Relaxed structures from a DFT study of Th at the Σ7 (321)[-111] symmetric tilt grain boundary in fcc Ir

They can include metastable forms and reference structures, such as a clean host or a free molecule. Learned potentials proposed many of the starting structures, and made any amorphous part.

A periodic cell (Ir143Th), relaxed in r2SCAN with the first 24 atoms held:
144
Lattice="8.8796 -4.1531 0 2.2199 8.3061 0 0 0 25.2326" pbc="T T T"
Ir 6.044 -2.515 0.535
Ir 3.824 1.638 0.535
Ir 1.605 5.791 0.535
Ir 3.997 -0.877 0.887
Ir 1.778 3.276 0.887
Ir 8.437 3.276 0.887
Ir 1.645 0.376 1.403
Ir 8.305 0.376 1.403
Ir 6.084 4.529 1.403
Ir 8.294 -2.226 1.959
Ir 6.074 1.927 1.959
Ir 3.854 6.08 1.959
Ir 4.964 -2.226 23.273
Ir 2.744 1.927 23.273
Ir 9.404 1.927 23.273
Ir 4.974 0.376 23.83
Ir 2.755 4.529 23.83
Ir 9.414 4.529 23.83
Ir 7.328 -0.877 24.346
Ir 5.107 3.276 24.346
Ir 2.888 7.429 24.346
Ir 0.495 1.638 24.697
Ir 7.154 1.638 24.697
Ir 4.934 5.791 24.697
Ir 6.107 -0.741 2.464
Ir 3.89 3.415 2.459
Ir 10.549 3.413 2.461
Ir 3.879 0.728 2.968
Ir 1.656 4.89 2.965
Ir 8.315 4.886 2.97
Ir 1.665 2.22 3.461
Ir 8.318 2.22 3.467
Ir 6.1 6.372 3.466
Ir 1.673 -0.445 3.985
Ir 8.326 -0.441 3.986
Ir 6.111 3.714 3.982
Ir 8.329 -3.101 4.461
Ir 6.105 1.034 4.492
Ir 3.887 5.191 4.492
Ir 6.114 -1.637 5.035
Ir 3.904 2.518 5.021
Ir 10.555 2.515 5.019
Ir 3.897 -0.162 5.54
Ir 1.671 3.969 5.502
Ir 8.33 3.999 5.535
Ir 1.667 1.33 6.007
Ir 8.321 1.332 6.017
Ir 6.107 5.483 6.026
Ir 6.088 2.818 6.536
Ir 8.343 -1.319 6.556
Ir 3.895 6.979 6.573
Ir 3.888 4.312 7.038
Ir 10.554 4.327 6.999
Ir 6.111 0.159 7.059
Ir 3.919 1.659 7.545
Ir 1.661 5.755 7.514
Ir 6.113 -2.521 7.575
Ir 3.907 -1.041 8.102
Ir 1.68 3.123 8.094
Ir 8.284 3.105 8.078
Ir 1.744 0.473 8.555
Ir 8.334 0.506 8.607
Ir 6.132 4.572 8.6
Ir 8.326 -2.121 9.096
Ir 6.114 1.933 9.137
Ir 3.942 6.033 9.089
Ir 3.899 3.411 9.628
Ir 6.113 -0.722 9.658
Th 10.592 3.46 9.745
Ir 3.896 0.759 10.124
Ir 1.664 4.822 10.187
Ir 8.252 4.945 10.153
Ir 1.689 2.192 10.643
Ir 8.266 2.15 10.739
Ir 6.069 6.406 10.699
Ir 8.322 -0.444 11.212
Ir 6.127 3.762 11.218
Ir 1.808 -0.319 11.331
Ir 3.825 5.079 11.68
Ir 5.927 0.857 11.781
Ir 8.072 -3.35 12.035
Ir 6.105 -1.633 12.109
Ir 3.921 2.538 12.085
Ir 1.78 6.544 12.286
Ir 9.536 -1.678 13.149
Ir 7.23 2.507 13.186
Ir 5.067 6.654 13.229
Ir 9.175 0.774 13.471
Ir 7.084 5.017 13.548
Ir 2.705 0.902 13.586
Ir 2.778 3.817 14.031
Ir 5.015 -0.376 14.064
Ir 9.4 3.741 14.126
Ir 7.24 -1.933 14.595
Ir 4.988 2.231 14.596
Ir 2.85 6.39 14.683
Ir 0.553 0.733 15.113
Ir 7.181 0.742 15.141
Ir 4.987 4.877 15.136
Ir 9.433 -0.723 15.601
Ir 7.214 3.407 15.633
Ir 2.793 -0.732 15.655
Ir 5.009 -2.224 16.115
Ir 2.768 1.941 16.133
Ir 9.447 1.923 16.117
Ir 2.763 4.59 16.645
Ir 4.984 0.442 16.651
Ir 9.429 4.591 16.657
Ir 7.214 -1.042 17.15
Ir 4.987 3.106 17.155
Ir 2.776 7.276 17.166
Ir 0.543 1.639 17.683
Ir 7.207 1.635 17.69
Ir 4.988 5.785 17.693
Ir 9.426 0.15 18.187
Ir 2.765 0.165 18.199
Ir 7.205 4.307 18.194
Ir 4.999 -1.33 18.675
Ir 2.776 2.824 18.682
Ir 9.441 2.823 18.68
Ir 7.201 -2.825 19.22
Ir 4.983 1.327 19.223
Ir 2.762 5.479 19.22
Ir 0.555 -0.159 19.71
Ir 7.216 -0.163 19.701
Ir 4.995 3.991 19.704
Ir 9.437 -1.64 20.209
Ir 7.217 2.515 20.211
Ir 4.998 6.669 20.209
Ir 2.771 1.035 20.747
Ir 9.43 1.035 20.739
Ir 7.21 5.19 20.74
Ir 4.995 -0.446 21.25
Ir 9.434 3.708 21.247
Ir 2.774 3.708 21.251
Ir 7.204 -1.936 21.775
Ir 4.986 2.217 21.775
Ir 2.765 6.371 21.773
Ir 0.542 0.734 22.269
Ir 7.205 0.731 22.264
Ir 4.986 4.885 22.266
Ir 2.778 -0.74 22.771
Ir 9.437 -0.74 22.772
Ir 7.217 3.413 22.773

A slab (Ir143Th), relaxed in r2SCAN with the first 24 atoms held:
144
Lattice="8.8796 -4.1531 0 2.2199 8.3061 0 0 0 37.08" pbc="T T F"
Ir 4.966 -2.221 16.586
Ir 2.746 1.932 16.586
Ir 9.406 1.932 16.586
Ir 4.966 0.387 17.135
Ir 2.747 4.539 17.135
Ir 9.406 4.539 17.135
Ir 7.329 -0.869 17.655
Ir 5.109 3.284 17.655
Ir 2.889 7.437 17.655
Ir 0.492 1.646 18.005
Ir 7.152 1.646 18.005
Ir 4.932 5.799 18.005
Ir 6.042 -2.507 19.076
Ir 3.822 1.646 19.076
Ir 1.602 5.799 19.076
Ir 3.999 -0.869 19.426
Ir 1.779 3.284 19.426
Ir 8.438 3.284 19.426
Ir 1.636 0.387 19.946
Ir 8.297 0.386 19.946
Ir 6.076 4.539 19.946
Ir 8.296 -2.221 20.495
Ir 6.076 1.932 20.495
Ir 3.856 6.085 20.495
Ir 9.524 -1.605 6.495
Ir 7.304 2.548 6.495
Ir 5.084 6.701 6.495
Ir 2.787 1.036 6.932
Ir 9.447 1.036 6.932
Ir 7.227 5.189 6.932
Ir 4.988 -0.463 7.404
Ir 2.768 3.69 7.404
Ir 9.427 3.69 7.404
Ir 7.227 -1.943 7.843
Ir 5.007 2.21 7.843
Ir 2.787 6.363 7.843
Ir 0.525 0.702 8.301
Ir 7.185 0.702 8.301
Ir 4.965 4.855 8.3
Ir 2.756 -0.736 8.905
Ir 9.415 -0.736 8.905
Ir 7.195 3.417 8.905
Ir 5.001 -2.207 9.433
Ir 2.781 1.946 9.433
Ir 9.441 1.946 9.433
Ir 5.008 0.461 9.932
Ir 2.788 4.614 9.932
Ir 9.447 4.614 9.932
Ir 7.225 -1.016 10.424
Ir 5.005 3.137 10.424
Ir 2.785 7.29 10.424
Ir 0.545 1.647 10.956
Ir 7.204 1.647 10.956
Ir 4.984 5.8 10.955
Ir 2.765 0.162 11.446
Ir 9.425 0.162 11.445
Ir 7.205 4.315 11.446
Ir 4.995 -1.328 11.951
Ir 2.775 2.825 11.951
Ir 9.435 2.825 11.951
Ir 7.204 -2.829 12.493
Ir 4.983 1.324 12.493
Ir 2.763 5.478 12.493
Ir 0.559 -0.159 12.984
Ir 7.218 -0.159 12.984
Ir 4.998 3.994 12.984
Ir 9.439 -1.636 13.499
Ir 7.219 2.517 13.499
Ir 4.999 6.67 13.499
Ir 2.776 1.043 14.031
Ir 9.436 1.043 14.031
Ir 7.216 5.196 14.031
Ir 4.997 -0.442 14.542
Ir 2.777 3.711 14.542
Ir 9.437 3.711 14.542
Ir 7.204 -1.934 15.061
Ir 4.984 2.219 15.061
Ir 2.765 6.372 15.061
Ir 0.547 0.732 15.559
Ir 7.207 0.732 15.559
Ir 4.987 4.885 15.559
Ir 2.777 -0.742 16.059
Ir 9.436 -0.742 16.059
Ir 7.216 3.411 16.059
Ir 6.105 -0.741 21.024
Ir 3.886 3.414 21.019
Ir 10.546 3.411 21.021
Ir 3.875 0.734 21.521
Ir 1.655 4.888 21.521
Ir 8.312 4.886 21.518
Ir 1.654 2.221 22.021
Ir 8.312 2.22 22.017
Ir 6.091 6.374 22.019
Ir 1.669 -0.436 22.544
Ir 8.325 -0.441 22.541
Ir 6.105 3.715 22.537
Ir 6.106 1.046 23.048
Ir 8.32 -3.111 23.053
Ir 3.883 5.199 23.051
Ir 6.105 -1.635 23.58
Ir 3.89 2.523 23.575
Ir 10.545 2.518 23.584
Ir 3.889 -0.158 24.098
Ir 1.671 4.005 24.095
Ir 8.323 3.997 24.092
Ir 1.662 1.331 24.593
Ir 8.319 1.331 24.589
Ir 6.091 5.48 24.59
Ir 8.325 -1.325 25.122
Ir 6.104 2.834 25.12
Ir 3.883 6.982 25.131
Ir 6.099 0.158 25.624
Ir 3.873 4.322 25.641
Ir 10.533 4.326 25.599
Ir 6.096 -2.515 26.134
Ir 3.871 1.645 26.114
Ir 1.652 5.81 26.138
Ir 1.669 3.109 26.638
Ir 3.892 -1.023 26.66
Ir 8.334 3.136 26.662
Ir 8.345 0.465 27.134
Ir 1.662 0.459 27.16
Ir 6.122 4.614 27.165
Ir 8.335 -2.209 27.639
Ir 6.063 1.937 27.608
Ir 3.865 6.113 27.67
Ir 6.105 -0.72 28.163
Ir 3.856 3.413 28.163
Ir 10.542 3.407 28.256
Ir 3.883 0.726 28.764
Ir 8.33 4.846 28.792
Ir 1.672 4.883 28.787
Ir 8.295 2.204 29.224
Ir 1.68 2.201 29.25
Ir 6.128 6.385 29.261
Ir 1.685 -0.502 29.69
Ir 8.338 -0.395 29.682
Ir 6.135 3.663 29.684
Ir 3.969 5.163 30.128
Ir 8.335 -3.035 30.169
Ir 6.102 1.031 30.152
Ir 6.208 -1.584 30.583
Ir 3.97 2.566 30.589
Th 10.439 2.518 31.061

A slab (Ir143Th), relaxed in r2SCAN with the first 24 atoms held:
144
Lattice="8.8796 -4.1531 0 2.2199 8.3061 0 0 0 37.08" pbc="T T F"
Ir 4.966 -2.221 16.586
Ir 2.746 1.932 16.586
Ir 9.406 1.932 16.586
Ir 4.966 0.387 17.135
Ir 2.747 4.539 17.135
Ir 9.406 4.539 17.135
Ir 7.329 -0.869 17.655
Ir 5.109 3.284 17.655
Ir 2.889 7.437 17.655
Ir 0.492 1.646 18.005
Ir 7.152 1.646 18.005
Ir 4.932 5.799 18.005
Ir 6.042 -2.507 19.076
Ir 3.822 1.646 19.076
Ir 1.602 5.799 19.076
Ir 3.999 -0.869 19.426
Ir 1.779 3.284 19.426
Ir 8.438 3.284 19.426
Ir 1.636 0.387 19.946
Ir 8.297 0.386 19.946
Ir 6.076 4.539 19.946
Ir 8.296 -2.221 20.495
Ir 6.076 1.932 20.495
Ir 3.856 6.085 20.495
Ir 9.526 -1.605 6.496
Ir 7.306 2.548 6.496
Ir 5.086 6.701 6.496
Ir 2.789 1.036 6.933
Ir 9.449 1.036 6.933
Ir 7.229 5.189 6.933
Ir 4.989 -0.463 7.405
Ir 2.769 3.69 7.405
Ir 9.429 3.69 7.405
Ir 7.229 -1.943 7.844
Ir 5.009 2.21 7.844
Ir 2.789 6.363 7.844
Ir 0.527 0.702 8.302
Ir 7.187 0.702 8.302
Ir 4.967 4.855 8.302
Ir 2.757 -0.736 8.905
Ir 9.417 -0.736 8.905
Ir 7.197 3.417 8.905
Ir 5.003 -2.207 9.434
Ir 2.783 1.946 9.434
Ir 9.443 1.946 9.434
Ir 5.009 0.461 9.933
Ir 2.789 4.614 9.933
Ir 9.449 4.614 9.933
Ir 7.226 -1.016 10.425
Ir 5.006 3.137 10.425
Ir 2.787 7.29 10.425
Ir 0.546 1.647 10.956
Ir 7.206 1.647 10.956
Ir 4.986 5.8 10.956
Ir 2.767 0.162 11.446
Ir 9.426 0.162 11.446
Ir 7.206 4.315 11.446
Ir 4.996 -1.328 11.952
Ir 2.776 2.825 11.952
Ir 9.436 2.825 11.952
Ir 7.205 -2.829 12.494
Ir 4.985 1.325 12.494
Ir 2.765 5.478 12.494
Ir 0.56 -0.159 12.985
Ir 7.22 -0.159 12.984
Ir 5 3.995 12.984
Ir 9.44 -1.636 13.5
Ir 7.22 2.517 13.5
Ir 5 6.67 13.5
Ir 2.777 1.043 14.031
Ir 9.437 1.043 14.032
Ir 7.217 5.196 14.032
Ir 4.998 -0.442 14.543
Ir 2.779 3.711 14.543
Ir 9.438 3.711 14.543
Ir 7.205 -1.934 15.062
Ir 4.985 2.22 15.062
Ir 2.765 6.372 15.062
Ir 0.547 0.732 15.56
Ir 7.207 0.732 15.559
Ir 4.987 4.885 15.559
Ir 2.777 -0.742 16.059
Ir 9.437 -0.742 16.059
Ir 7.217 3.411 16.059
Ir 6.107 -0.739 21.019
Ir 3.885 3.415 21.019
Ir 10.545 3.413 21.019
Ir 3.873 0.735 21.523
Ir 1.656 4.885 21.521
Ir 8.314 4.887 21.518
Ir 1.654 2.221 22.022
Ir 8.314 2.222 22.018
Ir 6.093 6.377 22.024
Ir 1.663 -0.444 22.543
Ir 8.328 -0.44 22.535
Ir 6.103 3.714 22.536
Ir 8.321 -3.11 23.049
Ir 6.105 1.044 23.045
Ir 3.885 5.197 23.059
Ir 6.108 -1.636 23.577
Ir 3.889 2.525 23.58
Ir 10.546 2.517 23.577
Ir 3.894 -0.149 24.102
Ir 1.674 4.001 24.103
Ir 8.326 3.996 24.093
Ir 1.652 1.334 24.582
Ir 8.314 1.33 24.578
Ir 6.094 5.481 24.595
Ir 8.329 -1.329 25.114
Ir 6.098 2.832 25.124
Ir 3.888 6.983 25.114
Ir 6.101 0.162 25.629
Ir 10.539 4.313 25.635
Ir 3.879 4.318 25.657
Ir 6.094 -2.514 26.118
Ir 3.866 1.632 26.111
Ir 1.659 5.801 26.128
Ir 3.89 -1.024 26.664
Ir 8.333 3.132 26.653
Ir 1.687 3.155 26.674
Ir 1.676 0.466 27.131
Ir 8.305 0.458 27.118
Ir 6.101 4.616 27.172
Ir 8.345 -2.198 27.631
Ir 6.09 1.939 27.633
Ir 3.898 6.097 27.728
Ir 6.114 -0.734 28.157
Ir 3.873 3.44 28.223
Ir 10.56 3.408 28.167
Ir 3.852 0.683 28.725
Ir 1.64 4.907 28.759
Ir 8.312 4.868 28.761
Ir 8.321 2.193 29.216
Ir 6.137 6.338 29.232
Ir 1.702 2.259 29.268
Ir 8.339 -0.468 29.673
Ir 1.632 -0.4 29.686
Ir 6.162 3.66 29.658
Ir 8.353 -3.056 30.141
Ir 6.167 1.012 30.127
Ir 6.173 -1.591 30.59
Ir 3.996 2.438 30.629
Ir 10.425 2.715 30.644
Th 3.78 5.151 30.824

A slab (Ir143Th), relaxed in r2SCAN with the first 24 atoms held:
144
Lattice="8.8796 -4.1531 0 2.2199 8.3061 0 0 0 37.08" pbc="T T F"
Ir 4.966 -2.221 16.586
Ir 2.746 1.932 16.586
Ir 9.406 1.932 16.586
Ir 4.966 0.387 17.135
Ir 2.747 4.539 17.135
Ir 9.406 4.539 17.135
Ir 7.329 -0.869 17.655
Ir 5.109 3.284 17.655
Ir 2.889 7.437 17.655
Ir 0.492 1.646 18.005
Ir 7.152 1.646 18.005
Ir 4.932 5.799 18.005
Ir 6.042 -2.507 19.076
Ir 3.822 1.646 19.076
Ir 1.602 5.799 19.076
Ir 3.999 -0.869 19.426
Ir 1.779 3.284 19.426
Ir 8.438 3.284 19.426
Ir 1.636 0.387 19.946
Ir 8.297 0.386 19.946
Ir 6.076 4.539 19.946
Ir 8.296 -2.221 20.495
Ir 6.076 1.932 20.495
Ir 3.856 6.085 20.495
Ir 9.525 -1.605 6.496
Ir 7.305 2.548 6.496
Ir 5.085 6.701 6.496
Ir 2.789 1.036 6.933
Ir 9.448 1.036 6.933
Ir 7.228 5.189 6.933
Ir 4.989 -0.463 7.404
Ir 2.769 3.69 7.404
Ir 9.429 3.69 7.404
Ir 7.229 -1.944 7.844
Ir 5.009 2.209 7.844
Ir 2.789 6.363 7.844
Ir 0.527 0.702 8.301
Ir 7.186 0.702 8.301
Ir 4.966 4.855 8.301
Ir 2.757 -0.736 8.905
Ir 9.417 -0.736 8.905
Ir 7.197 3.417 8.905
Ir 5.003 -2.207 9.433
Ir 2.783 1.946 9.433
Ir 9.443 1.946 9.433
Ir 5.009 0.461 9.932
Ir 2.789 4.614 9.933
Ir 9.449 4.614 9.932
Ir 7.226 -1.017 10.425
Ir 5.006 3.136 10.425
Ir 2.786 7.29 10.425
Ir 0.546 1.647 10.956
Ir 7.206 1.647 10.956
Ir 4.986 5.8 10.956
Ir 2.766 0.162 11.446
Ir 9.426 0.162 11.446
Ir 7.206 4.315 11.446
Ir 4.996 -1.328 11.952
Ir 2.776 2.825 11.952
Ir 9.436 2.825 11.952
Ir 7.204 -2.828 12.493
Ir 4.985 1.324 12.494
Ir 2.765 5.478 12.494
Ir 0.56 -0.159 12.984
Ir 7.219 -0.159 12.984
Ir 5 3.995 12.984
Ir 9.44 -1.636 13.499
Ir 7.22 2.517 13.499
Ir 5 6.67 13.499
Ir 2.777 1.043 14.032
Ir 9.437 1.043 14.032
Ir 7.217 5.196 14.031
Ir 4.998 -0.442 14.543
Ir 2.779 3.711 14.542
Ir 9.438 3.711 14.542
Ir 7.205 -1.934 15.062
Ir 4.985 2.219 15.062
Ir 2.765 6.372 15.062
Ir 0.547 0.732 15.559
Ir 7.207 0.732 15.56
Ir 4.987 4.885 15.559
Ir 2.777 -0.742 16.059
Ir 9.437 -0.742 16.059
Ir 7.217 3.411 16.059
Ir 6.107 -0.741 21.024
Ir 3.885 3.413 21.022
Ir 10.546 3.412 21.023
Ir 3.878 0.734 21.52
Ir 1.657 4.888 21.522
Ir 8.316 4.887 21.521
Ir 1.653 2.223 22.019
Ir 8.315 2.216 22.03
Ir 6.094 6.374 22.014
Ir 1.669 -0.441 22.534
Ir 8.328 -0.439 22.546
Ir 6.104 3.712 22.536
Ir 6.1 1.041 23.049
Ir 3.884 5.198 23.05
Ir 8.326 -3.106 23.051
Ir 6.111 -1.635 23.588
Ir 3.885 2.516 23.579
Ir 10.55 2.531 23.585
Ir 3.889 -0.16 24.093
Ir 1.669 4.001 24.099
Ir 8.326 4.003 24.092
Ir 1.653 1.328 24.584
Ir 8.313 1.335 24.589
Ir 6.098 5.475 24.582
Ir 8.329 -1.322 25.139
Ir 6.104 2.826 25.125
Ir 3.897 6.975 25.118
Ir 6.1 0.166 25.632
Ir 3.88 4.309 25.632
Ir 10.536 4.309 25.629
Ir 6.108 -2.502 26.13
Ir 3.872 1.64 26.122
Ir 1.662 5.809 26.116
Ir 3.893 -1.024 26.649
Ir 1.661 3.13 26.666
Ir 8.338 3.125 26.651
Ir 1.667 0.446 27.139
Ir 6.132 4.614 27.145
Ir 8.326 0.442 27.186
Ir 3.903 6.112 27.647
Ir 8.334 -2.197 27.661
Ir 6.127 1.929 27.663
Ir 6.084 -0.747 28.175
Ir 3.882 3.417 28.165
Ir 10.518 3.42 28.174
Ir 1.646 4.844 28.704
Ir 3.865 0.686 28.773
Ir 8.323 4.922 28.808
Ir 1.692 2.223 29.216
Ir 8.302 2.198 29.246
Ir 6.096 6.359 29.215
Ir 1.668 -0.458 29.664
Ir 6.116 3.731 29.663
Ir 8.34 -3.154 30.164
Ir 6.08 1.078 30.176
Ir 3.859 5.17 30.166
Ir 6.511 -1.411 30.585
Ir 10.634 2.518 30.586
Ir 3.991 2.565 30.577
Th 8.997 -0.132 30.94
